Relaxed structures: F-43m CdS(110) on Pnnm RuSb2(010)

3 cells of CdS(110) on 4 of RuSb2(010), with [001] along [100]; the film is strained by +3.0% and +1.7% in the plane and −2.3% along its normal. The learned potential PET-MAD placed the film on the substrate, for up to three pairs of terminations. DFT then relaxed up to 6 Å on each side of the interface, with the rest of the substrate held and the rest of the film rigid, and the same atoms of each slab alone.

The interface (33 Cd, 28 Ru, 33 S and 56 Sb atoms), relaxed in r2SCAN+rVV10:
150
Lattice="0 5.9599 0 -12.8049 0 0 0 0 57.6" pbc="T T F"
Sb -11.205 4.1 6.812
Sb -8.004 4.1 6.812
Sb -4.803 4.1 6.812
Sb -1.602 4.1 6.812
Ru -9.602 5.875 7.95
Ru -6.401 5.875 7.95
Ru -3.2 5.875 7.95
Ru 0.001 5.875 7.95
Sb -11.202 1.877 8.726
Sb -8 1.877 8.726
Sb -4.799 1.877 8.726
Sb -1.598 1.877 8.726
Sb -9.605 4.862 10.254
Sb -6.404 4.862 10.254
Sb -3.203 4.862 10.254
Sb -0.002 4.862 10.254
Ru -11.207 2.97 11.168
Ru -8.006 2.97 11.168
Ru -4.805 2.97 11.168
Ru -1.604 2.97 11.168
Sb -9.604 1.085 12.12
Sb -6.403 1.085 12.12
Sb -3.201 1.085 12.12
Sb 0 1.085 12.12
Sb -11.204 4.065 13.573
Sb -8.003 4.065 13.573
Sb -4.802 4.065 13.573
Sb -1.601 4.065 13.573
Ru -9.604 0 14.521
Ru -6.403 0 14.521
Ru -3.201 0 14.521
Ru 0 0 14.521
Sb -11.204 1.895 15.469
Sb -8.003 1.895 15.469
Sb -4.802 1.895 15.469
Sb -1.601 1.895 15.469
Sb -9.604 4.875 16.921
Sb -6.403 4.875 16.921
Sb -3.201 4.875 16.921
Sb 0 4.875 16.921
Ru -11.204 2.98 17.869
Ru -8.003 2.98 17.869
Ru -4.802 2.98 17.869
Ru -1.601 2.98 17.869
Sb -9.604 1.085 18.817
Sb -6.403 1.085 18.817
Sb -3.201 1.085 18.817
Sb 0 1.085 18.817
Sb -11.204 4.065 20.269
Sb -8.003 4.065 20.269
Sb -4.802 4.065 20.269
Sb -1.601 4.065 20.269
Ru -9.604 0 21.217
Ru -6.403 0 21.217
Ru -3.201 0 21.217
Ru 0 0 21.217
Sb -11.204 1.895 22.165
Sb -8.003 1.895 22.165
Sb -4.802 1.895 22.165
Sb -1.601 1.895 22.165
Sb -9.604 4.875 23.617
Sb -6.403 4.875 23.617
Sb -3.201 4.875 23.617
Sb 0 4.875 23.617
Ru -11.195 2.984 24.55
Ru -8 2.99 24.574
Ru -4.805 2.99 24.574
Ru -1.61 2.984 24.55
Sb -9.597 1.091 25.525
Sb -6.403 1.089 25.543
Sb -3.208 1.091 25.525
Sb 0 1.107 25.468
Sb -11.218 4.076 26.934
Sb -1.588 4.074 26.935
Sb -8.02 4.106 26.981
Sb -4.785 4.105 26.98
Ru -0.001 0.074 27.757
Ru -9.701 0.062 27.883
Ru -6.403 0.063 27.942
Ru -3.102 0.061 27.883
Sb -11.258 1.943 28.836
Sb -8.054 1.915 28.807
Sb -4.75 1.915 28.807
Sb -1.548 1.944 28.838
S -10.494 5.229 30.376
S -2.295 5.227 30.375
S -6.398 5.264 30.418
Cd -12.795 3.96 30.638
Cd -8.436 3.813 30.878
Cd -4.358 3.814 30.874
Cd -10.666 0.86 32.405
Cd -2.126 0.86 32.404
Cd -6.396 0.825 32.483
S -12.799 2.296 32.585
S -8.529 2.202 32.789
S -4.263 2.204 32.786
S -10.693 5.292 34.517
S -2.1 5.292 34.517
Cd -12.799 3.834 34.625
S -6.396 5.251 34.558
Cd -8.562 3.901 34.682
Cd -4.229 3.9 34.682
Cd -10.665 0.825 36.608
Cd -6.396 0.825 36.608
Cd -2.128 0.825 36.608
S -12.799 2.252 36.608
S -8.53 2.252 36.608
S -4.262 2.252 36.608
Cd -12.799 3.805 38.634
Cd -8.53 3.805 38.634
Cd -4.262 3.805 38.634
S -10.665 5.232 38.634
S -6.396 5.232 38.634
S -2.128 5.232 38.634
Cd -10.665 0.825 40.659
Cd -6.396 0.825 40.659
Cd -2.128 0.825 40.659
S -12.799 2.252 40.659
S -8.53 2.252 40.659
S -4.262 2.252 40.659
Cd -12.799 3.805 42.685
Cd -8.53 3.805 42.685
Cd -4.262 3.805 42.685
S -10.665 5.232 42.685
S -6.396 5.232 42.685
S -2.128 5.232 42.685
Cd -10.665 0.825 44.711
Cd -6.396 0.825 44.711
Cd -2.128 0.825 44.711
S -12.799 2.252 44.711
S -8.53 2.252 44.711
S -4.262 2.252 44.711
Cd -12.795 3.847 46.676
Cd -8.527 3.847 46.676
Cd -4.259 3.847 46.676
S -10.66 5.271 46.762
S -6.392 5.271 46.762
S -2.124 5.271 46.762
S -12.792 2.284 48.718
S -8.524 2.284 48.718
S -4.256 2.284 48.718
Cd -10.658 0.872 48.85
Cd -6.39 0.872 48.85
Cd -2.121 0.872 48.85
Cd -12.79 4.255 50.269
Cd -8.522 4.255 50.269
Cd -4.254 4.255 50.269
S -10.655 5.346 50.878
S -6.387 5.346 50.878
S -2.119 5.346 50.878

The strained slab of F-43m CdS(110) alone (33 Cd and 33 S atoms), relaxed in r2SCAN+rVV10:
66
Lattice="0 5.9599 0 -12.8049 0 0 0 0 33.6" pbc="T T F"
S -10.656 5.311 6.583
S -6.388 5.312 6.583
S -2.12 5.311 6.583
Cd -12.791 4.223 7.193
Cd -8.523 4.222 7.192
Cd -4.256 4.223 7.192
Cd -10.659 0.841 8.61
Cd -6.391 0.842 8.609
Cd -2.123 0.842 8.61
S -12.793 2.252 8.745
S -8.525 2.252 8.743
S -4.257 2.252 8.743
S -10.661 5.241 10.698
S -6.393 5.241 10.697
S -2.125 5.241 10.698
Cd -12.797 3.818 10.782
Cd -8.528 3.817 10.781
Cd -4.26 3.817 10.782
Cd -10.665 0.795 12.747
Cd -6.397 0.795 12.747
Cd -2.129 0.795 12.747
S -12.8 2.222 12.747
S -8.531 2.222 12.747
S -4.263 2.222 12.747
Cd -12.8 3.774 14.773
Cd -8.531 3.774 14.773
Cd -4.263 3.774 14.773
S -10.665 5.202 14.773
S -6.397 5.202 14.773
S -2.129 5.202 14.773
Cd -10.665 0.795 16.799
Cd -6.397 0.795 16.799
Cd -2.129 0.795 16.799
S -12.8 2.222 16.799
S -8.531 2.222 16.799
S -4.263 2.222 16.799
Cd -12.8 3.774 18.825
Cd -8.531 3.774 18.825
Cd -4.263 3.774 18.825
S -10.665 5.202 18.825
S -6.397 5.202 18.825
S -2.129 5.202 18.825
Cd -10.665 0.795 20.85
Cd -6.397 0.795 20.85
Cd -2.129 0.795 20.85
S -12.8 2.222 20.85
S -8.531 2.222 20.85
S -4.263 2.222 20.85
Cd -12.796 3.817 22.816
Cd -8.528 3.817 22.816
Cd -4.26 3.817 22.816
S -10.661 5.24 22.901
S -6.393 5.24 22.901
S -2.125 5.24 22.901
S -12.793 2.254 24.857
S -8.525 2.254 24.857
S -4.257 2.254 24.857
Cd -10.659 0.842 24.99
Cd -6.391 0.842 24.99
Cd -2.122 0.842 24.99
Cd -12.791 4.225 26.408
Cd -8.523 4.225 26.408
Cd -4.255 4.225 26.408
S -10.656 5.316 27.017
S -6.388 5.316 27.017
S -2.12 5.316 27.017
